Relaxed crystal structures

As2S5 (P21/c), relaxed in r2SCAN+rVV10:
{"group": "P2_1/c", "cell": {"a": 7.11, "b": 5.809, "c": 16.993, "beta": 87.6}, "sites": [["As", "4e", 0.4224, 1.1137, 0.1227], ["As", "4e", 1.0126, 0.7974, 0.1097], ["S", "4e", 0.1183, 0.1586, 0.0955], ["S", "4e", 0.3449, 0.9641, 0.2435], ["S", "4e", 0.4758, 0.752, 0.0657], ["S", "4e", 0.1817, 0.6848, 0.2155], ["S", "4e", 0.2292, 0.6767, 0.0146]]}
